Relaxed structures from a DFT study of an O vacancy in amorphous In-Ga-Zn oxide (In:Ga:Zn = 3:2:1)

They can include metastable forms and reference structures, such as a clean host or a free molecule. Learned potentials proposed many of the starting structures, and made any amorphous part.

A periodic cell (Ga24In36O101Zn12), relaxed in r2SCAN:
173
Lattice="13.0278 0 0 0 13.0278 0 0 0 13.0278" pbc="T T T"
In 4.091 8.064 0.036
O 7.616 5.777 0.114
O 8.927 1.017 0.239
O 6.988 2.852 0.218
Ga 2.768 5.472 0.246
O 8.456 10.201 0.208
In 6.17 11.004 0.227
In 3.639 0.814 0.297
O 9.709 7.933 0.627
Ga 10.339 9.809 0.696
O 4.432 6.034 0.805
O 3.972 2.995 0.908
In 12.844 4.985 0.882
O 10.862 11.579 0.989
Ga 2.698 10.654 1.114
O 5.703 12.895 1.082
In 10.499 2.351 1.316
In 7.67 8.347 1.341
Zn 0.804 8.008 1.355
O 1.056 9.866 1.407
Zn 7.467 4.397 1.495
O 1.798 4.667 1.512
O 0.461 12.71 1.526
In 7.395 1.199 1.697
O 3.458 8.506 2.003
O 11.665 3.885 2.055
Ga 2.655 3.043 2.233
O 9.4 5.631 2.16
O 6.461 10.151 2.175
O 3.105 0.791 2.334
O 8.635 2.916 2.336
O 12.669 6.775 2.303
In 12.537 11.061 2.292
O 1.014 2.266 2.387
O 11.152 9.451 2.487
Ga 4.899 6.056 2.621
In 10.485 7.384 2.584
O 3.777 11.058 2.581
Ga 1.326 0.478 2.939
O 11.22 1.296 2.944
O 6.133 4.733 2.91
O 5.898 7.623 2.941
Ga 4.874 9.421 2.866
In 4.805 12.888 3.147
O 8.412 12.88 3.077
O 8.608 8.371 3.21
O 6.156 1.546 3.403
In 12.541 2.884 3.718
Zn 7.527 11.216 3.732
Ga 10.127 0.115 3.781
In 9.184 4.327 3.79
Zn 2.799 7.792 3.837
O 1.128 11.64 3.828
O 3.42 3.106 3.925
O 3.577 6.046 3.882
O 11.354 11.749 4.127
In 5.559 3.307 4.4
O 0.63 4.574 4.548
In 12.861 6.494 4.492
In 7.265 7.464 4.52
O 4.034 9.258 4.533
Zn 2.811 10.945 4.496
O 5.897 11.806 4.627
O 0.546 1.07 4.667
O 10.954 3.904 4.702
O 11.039 7.692 4.669
O 1.152 8.072 4.703
In 10.64 9.784 4.739
Zn 7.745 1.266 4.819
O 3.522 12.822 4.986
O 7.629 3.575 5.106
O 8.817 10.737 5.087
In 2.602 4.592 5.189
O 8.737 6.104 5.158
O 9.576 0.932 5.333
In 12.951 12.107 5.507
In 2.186 1.182 5.967
O 6.747 8.888 6.011
O 6.312 1.234 6.134
Ga 5.141 12.851 6.09
O 4.554 3.979 6.177
O 12.446 10.17 6.185
Ga 11.34 4.342 6.414
Ga 7.83 4.922 6.429
O 6.407 6.246 6.399
O 12.059 6.05 6.543
In 4.696 9.527 6.456
In 10.147 7.039 6.586
O 2.63 10.257 6.615
In 1.032 8.791 6.703
O 2.613 5.99 6.755
Zn 10.585 1.325 6.887
O 12.006 2.762 7.05
O 1.894 2.995 7.015
Zn 4.558 5.859 7.047
O 10.056 9.191 7
In 8.19 10.324 7.022
O 1.049 12.779 7.145
O 9.713 4.787 7.193
O 3.811 0.798 7.334
O 5.05 11.402 7.334
Ga 6.771 7.742 7.611
Zn 7.109 1.926 7.704
O 4.804 7.829 7.838
In 3.913 2.943 7.892
O 7.364 3.987 7.95
Zn 11.444 10.104 7.939
O 8.504 7.072 8.003
In 2.977 11.896 8.007
O 9.009 1.708 8.102
Ga 1.36 6.439 8.053
O 11.178 12.84 8.052
Ga 0.38 3.141 8.196
O 7.809 11.946 8.331
O 7.021 9.348 8.57
In 9.309 3.622 8.94
O 0.687 4.871 8.894
O 4.453 4.921 8.891
O 5.681 2.234 9.042
In 13.015 12.761 9.146
In 9.402 12.958 9.244
In 6.029 11.085 9.314
O 12.416 10.655 9.381
Ga 3.998 8.171 9.486
O 11.209 3.85 9.61
O 2.483 7.007 9.575
O 4.023 9.952 9.593
O 0.198 1.92 9.654
O 3.103 2.327 9.729
In 6.34 4.281 9.723
O 1.9 12.183 9.7
Ga 8.636 7.158 9.856
O 4.562 12.443 10.045
Ga 4.55 1.219 10.115
O 6.996 6.385 10.202
O 12.612 7.439 10.22
Ga 3.678 5.613 10.408
In 12.142 5.473 10.514
O 7.999 3.364 10.562
O 9.2 8.727 10.605
O 9.945 6.188 10.726
O 9.867 1.304 10.833
O 9.609 11.606 10.857
In 1.659 2.928 11.045
O 4.509 7.213 11.056
Zn 1.232 7.812 11.109
In 3.012 11.1 11.097
In 11.554 2.534 11.178
Ga 12.757 10.45 11.195
Zn 10.996 7.953 11.337
Ga 8.495 10.223 11.339
O 6.763 10.869 11.268
O 1.417 9.711 11.375
O 12.652 12.316 11.507
O 2.645 4.735 11.593
O 5.355 4.73 11.57
O 13.02 3.957 11.834
O 4.903 1.622 11.857
Ga 8.555 2.444 12.03
Ga 6.344 6.431 11.958
O 11.571 9.529 12.277
In 10.459 12.757 12.379
O 1.785 1.528 12.509
O 9.981 3.562 12.594
O 11.739 6.185 12.635
Ga 5.278 3.244 12.68
Ga 0.464 0.32 12.861
O 11.843 1.347 12.891
In 9.696 5.714 12.914
O 1.979 7.192 12.907
O 6.235 8.085 12.885
O 4.146 10.148 12.85
O 2.511 12.088 12.914

A periodic cell (Ga24In36O101Zn12), relaxed in HSE06:
173
Lattice="13.0278 0 0 0 13.0278 0 0 0 13.0278" pbc="T T T"
In 4.12 8.049 0.043
O 7.645 5.711 0.091
O 6.972 2.822 0.221
Ga 2.762 5.482 0.225
O 8.481 10.208 0.211
In 6.133 11.032 0.226
In 3.602 0.826 0.299
O 8.93 1.032 0.257
O 9.712 7.94 0.63
Ga 10.358 9.815 0.683
O 4.417 6.03 0.815
O 3.945 2.993 0.884
In 12.836 4.994 0.892
O 10.896 11.581 0.963
Ga 2.716 10.648 1.103
O 5.725 12.904 1.098
In 10.49 2.366 1.323
Zn 0.815 8.012 1.341
In 7.686 8.405 1.328
O 1.071 9.874 1.41
Zn 7.451 4.377 1.489
O 1.785 4.679 1.483
O 0.481 12.715 1.521
In 7.405 1.198 1.715
O 11.686 3.869 2.046
O 3.472 8.501 2.002
O 6.452 10.145 2.14
Ga 2.648 3.079 2.219
O 9.442 5.642 2.173
O 3.115 0.781 2.334
O 8.634 2.931 2.34
O 12.667 6.79 2.307
In 12.55 11.068 2.276
O 1.031 2.272 2.401
O 11.158 9.473 2.478
Ga 4.894 6.069 2.626
In 10.483 7.41 2.58
O 3.793 11.059 2.567
Ga 1.34 0.485 2.938
O 11.22 1.312 2.943
O 6.122 4.74 2.9
Ga 4.88 9.421 2.862
O 5.886 7.628 2.973
In 4.812 12.897 3.138
O 8.433 12.89 3.084
O 8.598 8.373 3.19
O 6.16 1.555 3.413
In 12.547 2.889 3.712
Ga 10.141 0.135 3.794
In 9.185 4.345 3.786
Zn 7.545 11.251 3.768
O 1.135 11.636 3.816
O 3.433 3.157 3.887
O 3.577 6.052 3.888
Zn 2.817 7.803 3.853
O 11.362 11.756 4.132
In 5.549 3.324 4.376
O 0.627 4.586 4.543
In 12.848 6.502 4.486
In 7.276 7.479 4.509
O 4.044 9.281 4.536
Zn 2.835 10.962 4.475
O 5.887 11.812 4.605
O 0.565 1.061 4.663
O 10.945 3.888 4.69
O 11.028 7.719 4.656
O 1.159 8.047 4.714
In 10.651 9.799 4.743
Zn 7.755 1.311 4.843
O 3.526 12.833 4.984
O 7.62 3.587 5.09
O 8.822 10.71 5.114
In 2.599 4.599 5.174
O 8.722 6.114 5.161
O 9.588 0.942 5.342
In 12.975 12.085 5.485
In 2.173 1.159 5.99
O 6.747 8.87 6.006
Ga 5.142 12.839 6.083
O 6.336 1.189 6.16
O 4.541 3.941 6.169
O 12.456 10.164 6.18
Ga 11.308 4.345 6.399
Ga 7.821 4.912 6.433
O 6.406 6.227 6.418
O 12.004 6.056 6.501
In 4.7 9.518 6.461
In 10.127 7.05 6.57
O 2.637 10.24 6.631
In 1.043 8.778 6.696
O 2.62 5.955 6.761
Zn 10.582 1.324 6.911
O 1.888 2.967 7.021
O 10.064 9.183 7.015
In 8.204 10.298 7.048
O 11.986 2.788 7.065
Zn 4.562 5.829 7.052
O 1.038 12.757 7.133
O 9.685 4.768 7.187
O 3.8 0.782 7.334
O 5.05 11.39 7.326
Ga 6.767 7.729 7.598
Zn 7.091 1.911 7.733
O 4.802 7.827 7.833
In 3.9 2.929 7.894
Zn 11.471 10.087 7.937
O 7.356 3.971 7.954
O 8.506 7.084 8.006
In 2.98 11.882 7.994
O 8.995 1.69 8.124
Ga 1.378 6.435 8.056
O 11.18 12.865 8.095
Ga 0.375 3.148 8.19
O 7.837 11.902 8.368
O 6.994 9.341 8.552
In 9.294 3.601 8.932
O 0.657 4.883 8.87
O 4.457 4.903 8.901
O 5.657 2.232 9.052
In 13.021 12.765 9.149
In 6.029 11.073 9.321
In 9.408 12.956 9.264
O 12.404 10.673 9.391
Ga 4.016 8.163 9.488
O 0.186 1.931 9.647
O 11.162 3.874 9.644
O 2.499 7.004 9.571
O 4.037 9.94 9.613
O 3.088 2.318 9.729
In 6.34 4.271 9.725
O 1.904 12.167 9.675
Ga 8.628 7.17 9.859
O 4.567 12.433 10.033
Ga 4.531 1.207 10.115
O 7.009 6.364 10.213
O 12.615 7.426 10.227
Ga 3.687 5.611 10.408
In 12.132 5.476 10.524
O 7.99 3.345 10.556
O 9.174 8.757 10.579
O 9.949 6.239 10.75
O 9.863 1.31 10.847
O 9.591 11.631 10.886
In 1.65 2.923 11.042
O 4.517 7.203 11.055
Zn 1.239 7.829 11.095
In 3.009 11.096 11.084
In 11.539 2.548 11.181
Ga 12.757 10.471 11.198
Zn 10.985 7.977 11.299
O 6.751 10.865 11.287
O 1.412 9.728 11.367
Ga 8.489 10.239 11.351
O 12.655 12.332 11.507
O 2.649 4.729 11.582
O 5.362 4.711 11.575
O 13.017 3.953 11.813
O 4.871 1.601 11.86
Ga 8.552 2.454 12.04
Ga 6.37 6.391 11.968
O 11.573 9.53 12.26
In 10.439 12.776 12.393
O 1.762 1.516 12.492
O 9.973 3.567 12.606
O 11.742 6.162 12.643
Ga 5.271 3.218 12.673
O 4.155 10.12 12.848
Ga 0.421 0.346 12.868
O 11.819 1.36 12.891
In 9.709 5.724 12.927
O 1.993 7.202 12.895
O 6.257 8.025 12.907
O 2.567 12.076 12.902

A periodic cell (Ga24In36O101Zn12), relaxed in r2SCAN:
173
Lattice="13.0278 0 0 0 13.0278 0 0 0 13.0278" pbc="T T T"
O 8.598 0.765 0.066
O 7.633 5.958 0.137
Ga 2.674 5.651 0.161
In 6.274 11.111 0.25
In 3.659 0.866 0.322
O 8.554 10.173 0.257
O 7.031 2.958 0.397
O 9.809 7.93 0.66
O 4.395 6.105 0.764
O 3.921 3.049 0.858
Ga 10.4 9.78 0.858
In 12.62 4.855 1.05
O 11.01 11.519 1.022
O 5.725 12.961 1.145
Ga 2.815 10.674 1.171
In 7.685 8.293 1.262
O 1.125 9.968 1.336
In 10.871 2.73 1.412
O 1.711 4.828 1.426
Zn 7.578 4.508 1.541
O 0.501 12.731 1.729
In 7.495 1.237 1.769
O 3.537 8.735 1.886
O 9.366 5.439 2.131
Ga 2.633 3.33 2.156
O 6.542 10.204 2.174
O 3.159 0.873 2.362
O 8.886 2.786 2.393
In 12.661 10.971 2.444
O 0.986 2.532 2.468
Ga 4.923 6.101 2.543
O 12.295 6.419 2.457
In 10.404 7.278 2.638
O 11.17 9.426 2.636
O 3.846 11.179 2.625
Ga 1.399 0.786 2.847
O 6.21 4.837 2.947
O 5.903 7.674 2.894
Ga 4.968 9.482 2.863
O 11.376 1.502 3.068
O 8.522 12.878 3.099
O 8.578 8.255 3.166
In 4.883 12.984 3.184
O 6.248 1.61 3.49
Zn 2.722 7.887 3.487
O 3.559 6.162 3.747
Ga 10.199 0.273 3.778
O 3.504 3.296 3.784
Zn 7.616 11.268 3.823
In 9.153 4.257 3.88
In 12.659 2.817 4.107
O 11.358 11.861 4.122
O 1.02 10.957 4.257
In 5.568 3.396 4.395
Zn 2.928 11.07 4.443
In 12.775 6.366 4.468
In 7.219 7.42 4.515
O 1.16 7.876 4.539
O 4.044 9.276 4.48
O 0.732 0.939 4.624
O 11.089 4.208 4.625
O 0.72 4.513 4.633
O 5.951 11.837 4.655
O 11.009 7.646 4.783
In 10.661 9.774 4.769
Zn 7.772 1.348 4.929
O 3.6 12.887 5.01
In 2.704 4.731 5.097
O 7.609 3.575 5.193
O 8.69 6.067 5.182
O 8.86 10.678 5.194
O 9.643 1.127 5.322
In 12.851 12.149 5.573
O 6.81 8.859 6.037
In 1.091 9.261 6.015
In 2.232 1.094 6.112
O 4.495 3.988 6.19
O 12.257 10.226 6.213
Ga 5.223 12.85 6.159
O 6.407 1.203 6.275
Ga 11.393 4.351 6.45
O 6.319 6.23 6.388
In 4.786 9.554 6.373
Ga 7.781 4.973 6.502
O 12.282 5.993 6.646
In 10.136 6.981 6.627
O 2.502 6.076 6.676
O 2.78 10.305 6.659
O 12.113 2.718 6.844
Zn 10.533 1.396 6.987
O 1.869 2.892 7.125
Zn 4.449 5.908 7.11
O 9.803 4.832 7.214
O 10.095 9.015 7.187
In 8.321 10.222 7.153
O 1.047 12.701 7.163
O 3.87 0.738 7.422
O 5.186 11.374 7.37
Ga 6.736 7.717 7.634
Ga 1.003 6.345 7.713
Zn 7.187 1.977 7.829
O 4.799 7.874 7.799
O 0.522 8.193 7.773
In 3.862 2.954 7.954
O 8.425 6.968 7.994
Zn 11.765 9.488 8.03
O 7.42 4.066 8.052
In 3.133 11.829 8.134
O 11.234 12.95 8.087
O 9.062 1.782 8.25
Ga 0.305 3.089 8.259
O 7.939 11.869 8.428
O 7.073 9.286 8.652
O 0.671 4.87 8.858
O 4.352 4.94 8.908
O 5.656 2.291 9.042
In 9.317 3.797 9.135
In 0.021 12.713 9.123
In 9.506 12.908 9.314
O 2.403 7.124 9.357
Ga 3.953 8.226 9.418
O 12.399 10.592 9.413
In 6.114 11.063 9.368
O 11.345 3.682 9.471
O 4.001 10.01 9.598
O 0.249 1.835 9.68
O 1.92 12.147 9.727
O 3.127 2.276 9.822
In 6.267 4.3 9.781
Ga 8.627 7.049 9.844
Zn 0.868 8.371 9.806
O 12.229 7.447 10.11
O 4.63 12.451 10.075
Ga 4.623 1.236 10.175
O 6.939 6.392 10.191
Ga 3.388 5.766 10.263
In 12.144 5.413 10.446
O 9.73 5.69 10.468
O 7.892 3.215 10.608
O 9.244 8.492 10.813
O 9.939 1.195 10.903
O 4.452 7.22 10.946
O 9.808 11.449 10.926
In 1.689 2.91 11.122
In 11.605 2.419 11.168
Ga 12.646 10.541 11.225
In 3.007 11.123 11.161
O 1.316 9.661 11.254
O 6.895 10.86 11.303
Ga 8.6 10.131 11.388
O 2.619 4.781 11.552
Zn 11.012 7.883 11.612
O 12.676 12.347 11.568
O 5.422 4.737 11.655
O 12.988 3.908 11.765
O 5.001 1.639 11.919
Ga 6.279 6.45 11.937
Ga 8.494 2.321 12.066
O 11.618 6.112 12.519
O 11.88 9.396 12.506
In 10.375 12.756 12.521
O 9.931 3.439 12.563
O 1.733 1.558 12.655
In 9.62 5.559 12.742
Ga 5.338 3.286 12.757
O 2.104 7.346 12.751
O 6.215 8.137 12.808
O 4.217 10.27 12.804
In 4.094 8.15 12.945
Ga 0.463 0.267 12.983
O 11.816 1.307 13.015
Zn 0.757 8.658 13.015
O 2.485 12.128 12.964

A periodic cell (Ga24In36O101Zn12), relaxed in HSE06:
173
Lattice="13.0278 0 0 0 13.0278 0 0 0 13.0278" pbc="T T T"
O 8.592 0.769 0.089
Ga 2.65 5.665 0.134
O 7.661 5.829 0.084
O 8.625 10.201 0.247
In 6.183 11.153 0.204
In 3.613 0.884 0.328
O 7.005 2.918 0.4
O 9.796 7.941 0.676
O 3.876 3.056 0.83
O 4.362 6.09 0.774
Ga 10.437 9.778 0.838
O 11.066 11.515 0.99
In 12.575 4.888 1.079
Ga 2.834 10.668 1.148
O 5.74 12.975 1.157
In 7.694 8.418 1.26
O 1.137 9.991 1.317
In 10.856 2.759 1.407
O 1.669 4.86 1.395
Zn 7.585 4.484 1.545
O 0.52 12.753 1.72
In 7.503 1.236 1.792
O 3.521 8.718 1.871
O 6.452 10.113 1.982
Ga 2.611 3.387 2.13
O 9.334 5.464 2.187
O 3.175 0.848 2.366
O 8.879 2.806 2.402
In 12.681 10.991 2.42
O 1 2.543 2.455
Ga 4.915 6.104 2.546
O 12.261 6.445 2.478
In 10.367 7.289 2.635
O 11.195 9.449 2.634
O 3.862 11.169 2.603
Ga 1.419 0.805 2.843
Ga 4.957 9.454 2.831
O 6.175 4.813 2.913
O 5.886 7.66 2.947
O 11.387 1.547 3.062
O 8.578 12.9 3.114
O 8.571 8.308 3.166
In 4.897 12.968 3.17
O 6.25 1.605 3.515
Zn 2.718 7.887 3.491
O 3.49 3.332 3.745
O 3.54 6.16 3.739
Ga 10.237 0.33 3.8
In 9.16 4.283 3.893
In 12.677 2.846 4.08
Zn 7.744 11.488 4.14
O 11.371 11.892 4.122
O 1.03 10.968 4.23
In 5.54 3.407 4.353
Zn 2.94 11.071 4.416
In 12.759 6.395 4.469
In 7.24 7.462 4.511
O 4.054 9.295 4.47
O 0.752 0.958 4.613
O 11.084 4.193 4.635
O 0.712 4.54 4.617
O 1.157 7.884 4.556
In 10.705 9.782 4.735
O 5.957 11.832 4.65
O 10.976 7.661 4.79
Zn 7.793 1.483 4.984
O 3.623 12.883 5.005
In 2.695 4.735 5.078
O 7.593 3.603 5.178
O 8.662 6.087 5.202
O 9.661 1.16 5.34
O 8.955 10.659 5.345
In 12.876 12.134 5.543
O 6.822 8.859 6.048
In 1.108 9.259 6.028
In 2.234 1.062 6.112
O 4.474 3.952 6.163
O 12.27 10.21 6.191
Ga 5.227 12.848 6.164
O 6.457 1.145 6.319
O 6.288 6.22 6.397
In 4.799 9.557 6.356
Ga 11.395 4.361 6.451
Ga 7.753 4.99 6.511
O 12.277 6.007 6.622
In 10.12 6.975 6.632
O 2.49 6.046 6.673
O 2.787 10.305 6.652
O 12.11 2.739 6.866
Zn 10.541 1.407 7.022
O 1.881 2.855 7.118
Zn 4.43 5.895 7.109
O 1.024 12.697 7.139
O 9.808 4.848 7.214
O 10.133 8.941 7.321
In 8.4 10.145 7.276
O 3.869 0.719 7.413
O 5.196 11.361 7.363
Ga 6.708 7.706 7.618
Ga 0.988 6.333 7.695
O 4.782 7.889 7.781
O 0.546 8.188 7.776
Zn 7.181 1.958 7.878
In 3.859 2.945 7.947
O 8.388 6.959 7.985
Zn 11.83 9.459 8.042
O 7.421 4.058 8.052
In 3.164 11.807 8.134
O 11.234 12.971 8.128
Ga 0.331 3.071 8.241
O 9.057 1.774 8.277
O 7.976 11.81 8.49
O 7.049 9.255 8.672
O 0.634 4.858 8.823
O 4.356 4.922 8.902
O 5.634 2.29 9.052
In 9.3 3.8 9.134
In 0.031 12.713 9.113
O 2.424 7.11 9.35
In 9.52 12.908 9.336
Ga 3.962 8.224 9.413
O 12.389 10.621 9.414
In 6.118 11.048 9.374
O 11.3 3.678 9.506
O 3.999 10.008 9.594
O 0.241 1.837 9.666
O 1.931 12.136 9.693
O 3.111 2.274 9.812
In 6.264 4.289 9.78
Ga 8.604 7.06 9.832
Zn 0.9 8.321 9.84
O 12.259 7.408 10.119
O 4.643 12.445 10.057
Ga 4.599 1.228 10.175
O 6.94 6.358 10.196
Ga 3.412 5.762 10.264
In 12.143 5.387 10.439
O 9.725 5.714 10.447
O 7.883 3.206 10.607
O 9.231 8.498 10.802
O 9.921 1.19 10.925
O 4.461 7.217 10.931
O 9.81 11.462 10.942
In 1.678 2.905 11.116
In 2.988 11.116 11.145
In 11.586 2.409 11.164
O 1.306 9.674 11.238
Ga 12.64 10.557 11.218
O 6.891 10.847 11.315
Ga 8.611 10.141 11.399
O 2.6 4.785 11.531
O 5.403 4.712 11.647
Zn 11.01 7.876 11.578
O 12.694 12.357 11.564
O 12.977 3.889 11.732
O 4.956 1.622 11.922
Ga 6.312 6.39 11.947
Ga 8.477 2.315 12.074
O 11.598 6.095 12.515
O 11.883 9.385 12.478
In 10.34 12.755 12.543
O 1.703 1.545 12.633
O 9.911 3.429 12.567
In 9.617 5.537 12.679
O 2.123 7.364 12.718
Ga 5.323 3.264 12.757
O 6.243 8.042 12.83
O 4.197 10.226 12.76
In 4.13 8.122 12.944
O 2.549 12.123 12.949
Ga 0.404 0.3 12.989
O 11.777 1.313 13.018
Zn 0.781 8.68 13
